Relaxed crystal structures

Ag2MgGaF7 (Imma), relaxed in r2SCAN:
{"group": "Imma", "cell": {"a": 7.255, "b": 10.188, "c": 7.671}, "sites": [["Ag", "4a", 0, 0, 0], ["Ag", "4c", 0.25, 0.25, 0.25], ["Mg", "4d", 0.25, 0.25, 0.75], ["Ga", "4b", 0, 0, 0.5], ["F", "4e", 0, 0.25, 0.8454], ["F", "8h", 0, 0.0919, 0.2831], ["F", "16j", 0.1882, 0.1141, 0.5744]]}

Ag8Mg3Ga4NbF28 (P1), relaxed in r2SCAN:
{"group": "P1", "cell": {"a": 7.235, "b": 8.053, "c": 9.89, "alpha": 86.66, "beta": 89.22, "gamma": 89.7}, "sites": [["Ag", "1a", 0, 0, 0], ["Ag", "1a", 0.5214, 0.4014, -0.0999], ["Ag", "1a", 0.2779, 0.2333, 0.7628], ["Ag", "1a", 0.677, 0.1972, 0.7283], ["Ag", "1a", 0.4912, 0.4541, 0.6034], ["Ag", "1a", 0.0147, -0.0995, 0.5027], ["Ag", "1a", 0.7199, 0.678, 0.2534], ["Ag", "1a", 0.2708, 0.6891, 0.2436], ["Nb", "1a", 0.7407, 0.2201, 0.2951], ["Mg", "1a", 0.2431, 0.2355, 0.2594], ["Mg", "1a", 0.2466, 0.7583, 0.7611], ["Mg", "1a", 0.7524, 0.7545, 0.7617], ["Ga", "1a", -0.0007, 0.4985, 0.0139], ["Ga", "1a", 0.4972, 0.0122, 0], ["Ga", "1a", 0.4937, -0.0565, 0.4765], ["Ga", "1a", 0.0001, 0.4826, 0.5241], ["F", "1a", 0.4967, 0.3378, 0.2509], ["F", "1a", 0.4993, 0.6857, 0.7679], ["F", "1a", 0.002, 0.2947, 0.9381], ["F", "1a", -0.0144, 0.707, 0.0956], ["F", "1a", 0.4994, 0.8199, 0.109], ["F", "1a", 0.6785, 0.1235, 1.1025], ["F", "1a", 0.1884, 0.5838, 0.8994], ["F", "1a", 0.8101, 0.4119, 0.1517], ["F", "1a", 0.8175, 0.6029, 0.6176], ["F", "1a", 0.1728, 0.3662, 0.4188], ["F", "1a", 0.178, 0.434, 0.1442], ["F", "1a", 0.7994, 0.5786, 0.9069], ["F", "1a", 0.7769, 0.4262, 0.4115], ["F", "1a", 0.1854, 0.6014, 0.6154], ["F", "1a", -0.0022, 0.8499, 0.761], ["F", "1a", -0.0083, 0.1439, 0.2196], ["F", "1a", 0.4807, 0.7214, 0.4408], ["F", "1a", 0.5474, 0.1773, 0.4649], ["F", "1a", -0.0092, 0.3107, 0.6552], ["F", "1a", 0.0101, 0.6588, 0.3884], ["F", "1a", 0.8857, 0.149, 0.4541], ["F", "1a", 0.314, 0.9375, 0.6148], ["F", "1a", 0.3156, 0.1262, 0.0891], ["F", "1a", 0.6905, 0.938, 0.8908], ["F", "1a", 0.6796, 0.9192, 0.6083], ["F", "1a", 0.305, 0.0106, 0.3518], ["F", "1a", 0.3095, 0.933, 0.891], ["F", "1a", 0.6847, -0.0363, 0.3305]]}

Ag8Mg3Ga4WF28 (Pm), relaxed in r2SCAN:
{"group": "Pm", "cell": {"a": 7.276, "b": 10.324, "c": 7.625, "beta": 91.62}, "sites": [["Ag", "1a", 0, 0, 0], ["Ag", "1a", 0.4064, 0, 0.0086], ["Ag", "1b", 0.4254, 0.5, 0.54], ["Ag", "1b", 0.9625, 0.5, 0.5665], ["Ag", "2c", 0.2119, 0.1748, 0.7899], ["Ag", "2c", 0.6767, 0.2397, 0.2702], ["Mg", "1a", 0.4413, 0, 0.4907], ["Mg", "1a", 0.9278, 0, 0.5072], ["Mg", "1b", 0.4298, 0.5, 0.0321], ["Ga", "2c", 0.1792, 0.2567, 0.2925], ["Ga", "2c", 0.6871, 0.2491, 0.7661], ["W", "1b", 0.9324, 0.5, 0.0497], ["F", "1a", 0.1907, 0, 0.5749], ["F", "1a", 0.6839, 0, 0.3967], ["F", "1b", 0.1813, 0.5, 0.9329], ["F", "1b", 0.6749, 0.5, 0.148], ["F", "2c", 0.1225, 0.2307, 0.0576], ["F", "2c", 0.2015, 0.3165, 0.5237], ["F", "2c", 0.3641, 0.3749, 0.2249], ["F", "2c", 0.3669, 0.1312, 0.311], ["F", "2c", 0.506, 0.3616, 0.8604], ["F", "2c", 0.5085, 0.1379, 0.6621], ["F", "2c", 0.6848, 0.3473, 0.5572], ["F", "2c", 0.6954, 0.1543, 0.9759], ["F", "2c", 0.8745, 0.1398, 0.6803], ["F", "2c", 0.8777, 0.3713, 0.8462], ["F", "2c", 0.9755, 0.382, 0.2668], ["F", "2c", 0.9921, 0.1364, 0.3383]]}

Ag8Mg3Ga4RhF28 (P1), relaxed in r2SCAN:
{"group": "P1", "cell": {"a": 7.246, "b": 7.736, "c": 10.276, "alpha": 89.31, "beta": 90.01, "gamma": 89.14}, "sites": [["Ag", "1a", 0, 0, 0], ["Ag", "1a", 0.5, 0.4966, -0.0269], ["Ag", "1a", 0.2555, 0.2748, 0.7419], ["Ag", "1a", 0.7615, 0.2194, 0.7471], ["Ag", "1a", 0.5023, 0.5123, 0.4912], ["Ag", "1a", 0.0006, 0.0159, 0.5093], ["Ag", "1a", 0.7499, 0.7596, 0.2459], ["Ag", "1a", 0.2546, 0.7332, 0.2426], ["Rh", "1a", 0.7483, 0.256, 0.2438], ["Mg", "1a", 0.2492, 0.2553, 0.2436], ["Mg", "1a", 0.2479, 0.7586, 0.7439], ["Mg", "1a", 0.7486, 0.7534, 0.7438], ["Ga", "1a", 0, 0.4983, -0.0137], ["Ga", "1a", 0.4961, -0.0137, -0.0021], ["Ga", "1a", 0.4961, 0.0143, 0.5014], ["Ga", "1a", 0.0009, 0.5258, 0.49], ["F", "1a", 0.4929, 0.3647, 0.2453], ["F", "1a", 0.4979, 0.6615, 0.7428], ["F", "1a", 0.0086, 0.2799, 0.8986], ["F", "1a", -0.0043, 0.7094, 0.0765], ["F", "1a", 0.4805, 0.7642, 0.0818], ["F", "1a", 0.5083, 0.2042, 0.9097], ["F", "1a", 0.1881, 0.5719, 0.8722], ["F", "1a", 0.8006, 0.4256, 0.0923], ["F", "1a", 0.8132, 0.6031, 0.6008], ["F", "1a", 0.1783, 0.4388, 0.3717], ["F", "1a", 0.1835, 0.4179, 0.1017], ["F", "1a", 0.8158, 0.5664, 0.8675], ["F", "1a", 0.8071, 0.4892, 0.3717], ["F", "1a", 0.193, 0.5861, 0.6046], ["F", "1a", -0.0032, 0.8523, 0.7447], ["F", "1a", 0.0042, 0.1486, 0.2422], ["F", "1a", 0.4977, 0.8027, 0.4119], ["F", "1a", 0.5003, 0.2319, 0.5903], ["F", "1a", -0.01, 0.3078, 0.5776], ["F", "1a", 0.0234, 0.7465, 0.4045], ["F", "1a", 0.6964, 0.0832, 0.3939], ["F", "1a", 0.3085, 0.9444, 0.6165], ["F", "1a", 0.321, 0.0732, 0.1168], ["F", "1a", 0.6831, 0.9124, 0.8831], ["F", "1a", 0.6817, 0.9423, 0.6192], ["F", "1a", 0.3138, 0.0994, 0.3886], ["F", "1a", 0.3033, 0.9251, 0.8854], ["F", "1a", 0.6929, 0.024, 0.1134]]}

Ag8Mg3PtGa4F28 (P1), relaxed in r2SCAN:
{"group": "P1", "cell": {"a": 7.277, "b": 7.726, "c": 10.302, "alpha": 90.22, "beta": 90.36, "gamma": 89.4}, "sites": [["Ag", "1a", 0, 0, 0], ["Ag", "1a", 0.4927, 0.4977, -0.0309], ["Ag", "1a", 0.2392, 0.2433, 0.743], ["Ag", "1a", 0.7476, 0.2304, 0.7457], ["Ag", "1a", 0.4885, 0.5027, 0.4952], ["Ag", "1a", 0.0011, 0.0093, 0.5005], ["Ag", "1a", 0.7481, 0.7575, 0.245], ["Ag", "1a", 0.2598, 0.6981, 0.244], ["Pt", "1a", 0.7393, 0.2547, 0.2434], ["Mg", "1a", 0.2416, 0.2475, 0.2434], ["Mg", "1a", 0.2413, 0.7512, 0.7433], ["Mg", "1a", 0.7437, 0.7527, 0.7434], ["Ga", "1a", -0.0078, 0.5001, -0.0148], ["Ga", "1a", 0.4932, -0.0146, -0.0041], ["Ga", "1a", 0.4919, 0.0029, 0.5014], ["Ga", "1a", -0.01, 0.5167, 0.4923], ["F", "1a", 0.471, 0.3823, 0.2457], ["F", "1a", 0.4924, 0.6582, 0.7425], ["F", "1a", 0.0015, 0.278, 0.899], ["F", "1a", -0.0053, 0.7132, 0.0765], ["F", "1a", 0.4757, 0.7679, 0.0815], ["F", "1a", 0.5093, 0.2016, 0.9079], ["F", "1a", 0.1857, 0.5707, 0.8767], ["F", "1a", 0.7854, 0.4419, 0.086], ["F", "1a", 0.8021, 0.6035, 0.5966], ["F", "1a", 0.1619, 0.4184, 0.3776], ["F", "1a", 0.1623, 0.4145, 0.1071], ["F", "1a", 0.8162, 0.563, 0.8597], ["F", "1a", 0.7946, 0.4788, 0.3711], ["F", "1a", 0.1814, 0.574, 0.6084], ["F", "1a", -0.0069, 0.8486, 0.7443], ["F", "1a", 0.006, 0.1262, 0.2427], ["F", "1a", 0.4961, 0.788, 0.4127], ["F", "1a", 0.4829, 0.2238, 0.5901], ["F", "1a", -0.0308, 0.3003, 0.5787], ["F", "1a", 0.0203, 0.7309, 0.4031], ["F", "1a", 0.6964, 0.0644, 0.3996], ["F", "1a", 0.2995, 0.9313, 0.6106], ["F", "1a", 0.3197, 0.08, 0.1094], ["F", "1a", 0.6836, 0.9057, 0.8887], ["F", "1a", 0.6708, 0.9421, 0.6262], ["F", "1a", 0.3202, 0.0878, 0.382], ["F", "1a", 0.3031, 0.9256, 0.8795], ["F", "1a", 0.6881, 0.0294, 0.1156]]}

Ag8Mg3Ga4WF28 (P1), relaxed in HSEsol:
{"group": "P1", "cell": {"a": 7.174, "b": 8.048, "c": 9.851, "alpha": 86.97, "beta": 89.1, "gamma": 90.17}, "sites": [["Ag", "1a", 0, 0, 0], ["Ag", "1a", 0.5174, 0.4094, -0.1068], ["Ag", "1a", 0.2711, 0.2368, 0.7588], ["Ag", "1a", 0.6661, 0.1964, 0.7255], ["Ag", "1a", 0.489, 0.4565, 0.6022], ["Ag", "1a", 0.0148, -0.0949, 0.5029], ["Ag", "1a", 0.7227, 0.6744, 0.254], ["Ag", "1a", 0.2702, 0.6725, 0.2482], ["W", "1a", 0.7398, 0.2188, 0.2912], ["Mg", "1a", 0.2422, 0.2358, 0.2574], ["Mg", "1a", 0.2454, 0.76, 0.7581], ["Mg", "1a", 0.7522, 0.7559, 0.7593], ["Ga", "1a", -0.0024, 0.4967, 0.0104], ["Ga", "1a", 0.4957, 0.0011, 0.0064], ["Ga", "1a", 0.4963, -0.054, 0.4718], ["Ga", "1a", -0.0029, 0.4837, 0.5209], ["F", "1a", 0.4984, 0.3392, 0.2498], ["F", "1a", 0.4982, 0.6908, 0.7667], ["F", "1a", -0.0019, 0.2954, 0.9333], ["F", "1a", -0.0158, 0.6991, 0.0975], ["F", "1a", 0.4963, 0.8115, 0.1127], ["F", "1a", 0.677, 0.1201, 1.1047], ["F", "1a", 0.1847, 0.5867, 0.8964], ["F", "1a", 0.8036, 0.4019, 0.1489], ["F", "1a", 0.8145, 0.6028, 0.6157], ["F", "1a", 0.1728, 0.3733, 0.4136], ["F", "1a", 0.1772, 0.4294, 0.1381], ["F", "1a", 0.7982, 0.5805, 0.9056], ["F", "1a", 0.7793, 0.4234, 0.4063], ["F", "1a", 0.1828, 0.6023, 0.6135], ["F", "1a", -0.0028, 0.8524, 0.7599], ["F", "1a", -0.01, 0.1437, 0.2137], ["F", "1a", 0.482, 0.7256, 0.4352], ["F", "1a", 0.5567, 0.1787, 0.4585], ["F", "1a", -0.0134, 0.3117, 0.649], ["F", "1a", 0.0069, 0.6632, 0.3902], ["F", "1a", 0.8863, 0.1495, 0.4459], ["F", "1a", 0.3161, 0.9365, 0.6108], ["F", "1a", 0.3182, 0.1243, 0.0878], ["F", "1a", 0.6877, 0.9405, 0.8922], ["F", "1a", 0.6796, 0.9213, 0.6058], ["F", "1a", 0.3062, 0.0148, 0.3513], ["F", "1a", 0.3102, 0.9327, 0.8917], ["F", "1a", 0.6919, -0.0345, 0.3284]]}

Ag8Mg3Ga4WF28 (P1), relaxed in r2SCAN:
{"group": "P1", "cell": {"a": 7.201, "b": 8.044, "c": 9.838, "alpha": 86.23, "beta": 89.29, "gamma": 89.82}, "sites": [["Ag", "1a", 0, 0, 0], ["Ag", "1a", 0.5169, 0.3961, -0.1036], ["Ag", "1a", 0.2741, 0.2314, 0.7542], ["Ag", "1a", 0.6765, 0.1978, 0.7222], ["Ag", "1a", 0.4894, 0.4562, 0.5919], ["Ag", "1a", 0.0116, -0.1005, 0.4908], ["Ag", "1a", 0.7063, 0.6798, 0.2415], ["Ag", "1a", 0.2608, 0.7157, 0.2236], ["W", "1a", 0.7384, 0.2236, 0.29], ["Mg", "1a", 0.2434, 0.2422, 0.2542], ["Mg", "1a", 0.2458, 0.7609, 0.7542], ["Mg", "1a", 0.7506, 0.7556, 0.7559], ["Ga", "1a", -0.0027, 0.4985, 0.0074], ["Ga", "1a", 0.4965, 0.0357, -0.0171], ["Ga", "1a", 0.4941, -0.0545, 0.4675], ["Ga", "1a", -0.0015, 0.4846, 0.516], ["F", "1a", 0.4994, 0.349, 0.2456], ["F", "1a", 0.4975, 0.6816, 0.7612], ["F", "1a", 0.0014, 0.2947, 0.9337], ["F", "1a", -0.0262, 0.7077, 0.0858], ["F", "1a", 0.4983, 0.8449, 0.1008], ["F", "1a", 0.6834, 0.1335, 1.1015], ["F", "1a", 0.1884, 0.5846, 0.8937], ["F", "1a", 0.8046, 0.4113, 0.1476], ["F", "1a", 0.8156, 0.6062, 0.6085], ["F", "1a", 0.175, 0.364, 0.4179], ["F", "1a", 0.1737, 0.4422, 0.1421], ["F", "1a", 0.7959, 0.5737, 0.8983], ["F", "1a", 0.7699, 0.4272, 0.4057], ["F", "1a", 0.1843, 0.603, 0.6082], ["F", "1a", -0.0035, 0.8503, 0.751], ["F", "1a", -0.0108, 0.1458, 0.217], ["F", "1a", 0.4785, 0.7249, 0.4306], ["F", "1a", 0.5492, 0.1821, 0.456], ["F", "1a", -0.0137, 0.3136, 0.6508], ["F", "1a", 0.0095, 0.6568, 0.3763], ["F", "1a", 0.8802, 0.1528, 0.4502], ["F", "1a", 0.3129, 0.9408, 0.6062], ["F", "1a", 0.3117, 0.1379, 0.0823], ["F", "1a", 0.694, 0.9395, 0.8848], ["F", "1a", 0.6763, 0.9217, 0.6027], ["F", "1a", 0.3053, 0.0152, 0.3438], ["F", "1a", 0.3052, 0.9358, 0.8836], ["F", "1a", 0.6954, -0.0327, 0.3267]]}

Ag8Mg3Ga4TaF28 (P1), relaxed in r2SCAN:
{"group": "P1", "cell": {"a": 7.317, "b": 7.6, "c": 10.351, "alpha": 89.6, "beta": 88.94, "gamma": 90.37}, "sites": [["Ag", "1a", 0, 0, 0], ["Ag", "1a", 0.4866, 0.4737, -0.1156], ["Ag", "1a", 0.2792, 0.2565, 0.7446], ["Ag", "1a", 0.6752, 0.2405, 0.7433], ["Ag", "1a", 0.4918, 0.4737, 0.6015], ["Ag", "1a", 0.0105, 0.0116, 0.5156], ["Ag", "1a", 0.7037, 0.6902, 0.2433], ["Ag", "1a", 0.2638, 0.7181, 0.248], ["Ta", "1a", 0.7382, 0.2196, 0.2838], ["Mg", "1a", 0.2526, 0.2472, 0.253], ["Mg", "1a", 0.2422, 0.7909, 0.7587], ["Mg", "1a", 0.7598, 0.7798, 0.7594], ["Ga", "1a", 0.0014, 0.5061, 0.0049], ["Ga", "1a", 0.4911, -0.0035, 0.0136], ["Ga", "1a", 0.5044, -0.0314, 0.4945], ["Ga", "1a", 0.0106, 0.5237, 0.5087], ["F", "1a", 0.5027, 0.3473, 0.26], ["F", "1a", 0.5, 0.7402, 0.7574], ["F", "1a", 0.0005, 0.2995, 0.9129], ["F", "1a", -0.0194, 0.7051, 0.1113], ["F", "1a", 0.4969, 0.7652, 0.0703], ["F", "1a", 0.5068, 0.2333, 1.0153], ["F", "1a", 0.1787, 0.6243, 0.9009], ["F", "1a", 0.8194, 0.3847, 0.1366], ["F", "1a", 0.8192, 0.6183, 0.6119], ["F", "1a", 0.1867, 0.4219, 0.3929], ["F", "1a", 0.1828, 0.4203, 0.1195], ["F", "1a", 0.8142, 0.6054, 0.902], ["F", "1a", 0.8228, 0.4395, 0.3768], ["F", "1a", 0.1813, 0.6233, 0.6202], ["F", "1a", -0.0012, 0.8912, 0.7562], ["F", "1a", 0.0003, 0.1526, 0.2644], ["F", "1a", 0.4826, 0.7377, 0.4441], ["F", "1a", 0.5982, 0.2118, 0.461], ["F", "1a", -0.012, 0.3081, 0.5943], ["F", "1a", 0.0139, 0.7283, 0.4062], ["F", "1a", 0.7105, -0.0308, 0.3588], ["F", "1a", 0.3167, 0.9675, 0.6185], ["F", "1a", 0.2967, 0.0336, 0.1399], ["F", "1a", 0.6889, 0.9648, 0.8945], ["F", "1a", 0.6931, 0.9538, 0.6126], ["F", "1a", 0.3269, 0.051, 0.3793], ["F", "1a", 0.3053, 0.9713, 0.8915], ["F", "1a", 0.7088, 0.041, 0.1402]]}

Ag8Mg3Ga4IrF28 (Pm), relaxed in r2SCAN:
{"group": "Pm", "cell": {"a": 7.27, "b": 10.286, "c": 7.675, "beta": 91.54}, "sites": [["Ag", "1a", 0, 0, 0], ["Ag", "1a", 0.406, 0, 0.013], ["Ag", "1b", 0.4371, 0.5, 0.4326], ["Ag", "1b", 0.9555, 0.5, 0.4738], ["Ag", "2c", 0.1844, 0.1927, 0.2138], ["Ag", "2c", 0.7177, 0.2367, 0.7218], ["Mg", "1a", 0.4648, 0, 0.4806], ["Mg", "1a", 0.9548, 0, 0.4982], ["Mg", "1b", 0.9659, 0.5, 0.9658], ["Ga", "2c", 0.2157, 0.2562, 0.7053], ["Ga", "2c", 0.7085, 0.2495, 0.2239], ["Ir", "1b", 0.4672, 0.5, 0.9492], ["F", "1a", 0.2036, 0, 0.4084], ["F", "1a", 0.7096, 0, 0.5883], ["F", "1b", 0.2183, 0.5, 0.0554], ["F", "1b", 0.7196, 0.5, 0.8515], ["F", "2c", 0.0276, 0.1323, 0.6744], ["F", "2c", 0.0309, 0.3728, 0.778], ["F", "2c", 0.1964, 0.3283, 0.4804], ["F", "2c", 0.2672, 0.2112, 0.9336], ["F", "2c", 0.4029, 0.1409, 0.6423], ["F", "2c", 0.4211, 0.3794, 0.7468], ["F", "2c", 0.5148, 0.37, 0.143], ["F", "2c", 0.5199, 0.1383, 0.3045], ["F", "2c", 0.7031, 0.3461, 0.4336], ["F", "2c", 0.7058, 0.1547, 0.0158], ["F", "2c", 0.8868, 0.1389, 0.3287], ["F", "2c", 0.8916, 0.3631, 0.1376]]}

Ag8Mg3Ga4IrF28 (Pm), relaxed in HSEsol:
{"group": "Pm", "cell": {"a": 7.248, "b": 10.225, "c": 7.697, "beta": 91.07}, "sites": [["Ag", "1a", 0, 0, 0], ["Ag", "1a", 0.3984, 0, 0.0065], ["Ag", "1b", 0.4439, 0.5, 0.5413], ["Ag", "1b", 0.9495, 0.5, 0.5825], ["Ag", "2c", 0.2043, 0.2001, 0.8041], ["Ag", "2c", 0.681, 0.2326, 0.3034], ["Mg", "1a", 0.441, 0, 0.5322], ["Mg", "1a", 0.9326, 0, 0.544], ["Mg", "1b", 0.4318, 0.5, 0.0586], ["Ga", "2c", 0.1833, 0.2567, 0.3187], ["Ga", "2c", 0.6869, 0.2499, 0.8019], ["Ir", "1b", 0.9303, 0.5, 0.0707], ["F", "1a", 0.1907, 0, 0.6178], ["F", "1a", 0.6872, 0, 0.4413], ["F", "1b", 0.18, 0.5, 0.9713], ["F", "1b", 0.679, 0.5, 0.1657], ["F", "2c", 0.1455, 0.2064, 0.0937], ["F", "2c", 0.194, 0.3347, 0.5384], ["F", "2c", 0.3688, 0.3733, 0.2471], ["F", "2c", 0.3719, 0.1362, 0.3626], ["F", "2c", 0.505, 0.3633, 0.8872], ["F", "2c", 0.5087, 0.1382, 0.7026], ["F", "2c", 0.6914, 0.3452, 0.5928], ["F", "2c", 0.6917, 0.157, 0.0089], ["F", "2c", 0.8738, 0.1388, 0.719], ["F", "2c", 0.8812, 0.3698, 0.8814], ["F", "2c", 0.9775, 0.3778, 0.2668], ["F", "2c", 0.9952, 0.1427, 0.384]]}

Ag8Mg3Ga4MoF28 (Pm), relaxed in r2SCAN:
{"group": "Pm", "cell": {"a": 7.301, "b": 10.34, "c": 7.605, "beta": 91.1}, "sites": [["Ag", "1a", 0, 0, 0], ["Ag", "1a", 0.4054, 0, 0.0066], ["Ag", "1b", 0.4305, 0.5, 0.5398], ["Ag", "1b", 0.9637, 0.5, 0.5659], ["Ag", "2c", 0.212, 0.174, 0.7863], ["Ag", "2c", 0.682, 0.2397, 0.2711], ["Mg", "1a", 0.4455, 0, 0.4893], ["Mg", "1a", 0.931, 0, 0.5059], ["Mg", "1b", 0.4338, 0.5, 0.0321], ["Ga", "2c", 0.1846, 0.2569, 0.2925], ["Ga", "2c", 0.6884, 0.2483, 0.7664], ["Mo", "1b", 0.9357, 0.5, 0.0482], ["F", "1a", 0.1937, 0, 0.5729], ["F", "1a", 0.6885, 0, 0.3951], ["F", "1b", 0.187, 0.5, 0.9385], ["F", "1b", 0.6775, 0.5, 0.1419], ["F", "2c", 0.1337, 0.2298, 0.0569], ["F", "2c", 0.2023, 0.3177, 0.5242], ["F", "2c", 0.3703, 0.375, 0.2273], ["F", "2c", 0.3716, 0.1314, 0.3108], ["F", "2c", 0.5069, 0.3613, 0.8584], ["F", "2c", 0.5111, 0.1383, 0.6603], ["F", "2c", 0.6909, 0.3476, 0.5573], ["F", "2c", 0.6925, 0.1529, 0.9765], ["F", "2c", 0.8755, 0.1388, 0.68], ["F", "2c", 0.8772, 0.3673, 0.851], ["F", "2c", 0.9822, 0.3804, 0.2629], ["F", "2c", 0.9974, 0.1363, 0.3373]]}

Ag8Mg3PdGa4F28 (P1), relaxed in r2SCAN:
{"group": "P1", "cell": {"a": 7.29, "b": 7.689, "c": 10.285, "alpha": 90.12, "beta": 90.38, "gamma": 89.51}, "sites": [["Ag", "1a", 0, 0, 0], ["Ag", "1a", 0.4956, 0.4984, -0.0318], ["Ag", "1a", 0.229, 0.2206, 0.7401], ["Ag", "1a", 0.7321, 0.2712, 0.7396], ["Ag", "1a", 0.4911, 0.5066, 0.488], ["Ag", "1a", 0.0008, 0.0103, 0.4992], ["Ag", "1a", 0.7578, 0.7666, 0.2417], ["Ag", "1a", 0.2674, 0.6972, 0.2422], ["Pd", "1a", 0.7419, 0.2594, 0.2404], ["Mg", "1a", 0.2433, 0.2457, 0.2404], ["Mg", "1a", 0.2458, 0.7477, 0.74], ["Mg", "1a", 0.7477, 0.7593, 0.7401], ["Ga", "1a", -0.0041, 0.4971, -0.0188], ["Ga", "1a", 0.4953, -0.0137, -0.0063], ["Ga", "1a", 0.4955, 0.0086, 0.4993], ["Ga", "1a", -0.0068, 0.5181, 0.4881], ["F", "1a", 0.4733, 0.3778, 0.2425], ["F", "1a", 0.4985, 0.6581, 0.7388], ["F", "1a", -0.0031, 0.2755, 0.8934], ["F", "1a", -0.0018, 0.7098, 0.0742], ["F", "1a", 0.4855, 0.7681, 0.0824], ["F", "1a", 0.5036, 0.2019, 0.9033], ["F", "1a", 0.1891, 0.5668, 0.8724], ["F", "1a", 0.7904, 0.4327, 0.0806], ["F", "1a", 0.8061, 0.6081, 0.5924], ["F", "1a", 0.1654, 0.42, 0.3735], ["F", "1a", 0.1675, 0.4113, 0.1016], ["F", "1a", 0.8204, 0.5662, 0.8561], ["F", "1a", 0.7999, 0.4766, 0.3668], ["F", "1a", 0.1853, 0.5754, 0.6028], ["F", "1a", -0.0009, 0.8503, 0.7404], ["F", "1a", 0.0051, 0.1318, 0.2404], ["F", "1a", 0.5118, 0.7944, 0.4087], ["F", "1a", 0.474, 0.2294, 0.5882], ["F", "1a", -0.0312, 0.3023, 0.5758], ["F", "1a", 0.0241, 0.7334, 0.3977], ["F", "1a", 0.6953, 0.0863, 0.4005], ["F", "1a", 0.3053, 0.9285, 0.6074], ["F", "1a", 0.3171, 0.0746, 0.1069], ["F", "1a", 0.688, 0.9063, 0.8893], ["F", "1a", 0.6749, 0.9516, 0.6249], ["F", "1a", 0.3191, 0.0847, 0.3795], ["F", "1a", 0.307, 0.9192, 0.8783], ["F", "1a", 0.6846, 0.0422, 0.1141]]}
